Relaxed structures from a DFT study of the Σ3 (22-1)/(001)[1-10] asymmetric tilt grain boundary in CsCl-type NiAl

They can include metastable forms and reference structures, such as a clean host or a free molecule. Learned potentials proposed many of the starting structures, and made any amorphous part.

One form of the boundary (27 Al and 27 Ni atoms), relaxed in r2SCAN:
54
Lattice="4.05 0 0 -2.025 6.075 -0.0025 0 3.1609 26.2665" pbc="T T T"
Ni 0 0 0
Al 2.025 1.349 0.452
Ni 0 2.681 0.965
Al 2.025 4.039 1.435
Ni 0 5.406 1.943
Al 0 0.679 2.365
Ni 2.025 1.976 2.846
Al 0 3.416 3.356
Ni 2.025 4.808 3.741
Al 0 5.993 4.553
Ni 0 1.394 4.665
Al 2.025 2.719 5.102
Ni 0 3.717 5.977
Ni 2.025 5.425 6.089
Al 0 1.572 7.203
Al 0 5.668 7.413
Al 2.025 3.59 7.548
Ni 2.025 5.702 8.811
Ni 2.025 1.566 8.874
Ni 0 3.531 8.851
Al 0 1.575 10.28
Al 2.025 3.613 10.287
Al 0 5.608 10.262
Ni 2.025 1.573 11.707
Ni 0 3.598 11.697
Ni 2.025 5.628 11.684
Al 2.025 3.606 13.137
Al 0 5.619 13.13
Al 2.025 7.65 13.131
Ni 0 3.597 14.584
Ni 2.025 5.627 14.571
Ni 0 7.652 14.561
Al 2.025 3.617 16.005
Al 0 5.612 15.981
Al 2.025 7.65 15.988
Ni 2.025 5.694 17.417
Ni 0 7.659 17.394
Ni 0 3.523 17.457
Al 0 5.635 18.72
Al 2.025 3.557 18.855
Al 2.025 7.653 19.065
Ni 0 3.8 20.179
Ni 2.025 5.508 20.291
Al 0 6.507 21.165
Ni 2.025 7.831 21.603
Al 2.025 3.232 21.714
Ni 0 4.417 22.527
Al 2.025 5.809 22.911
Ni 0 7.249 23.421
Al 2.025 8.546 23.903
Ni 2.025 3.819 24.325
Al 0 5.187 24.833
Ni 2.025 6.544 25.302
Al 0 7.876 25.816
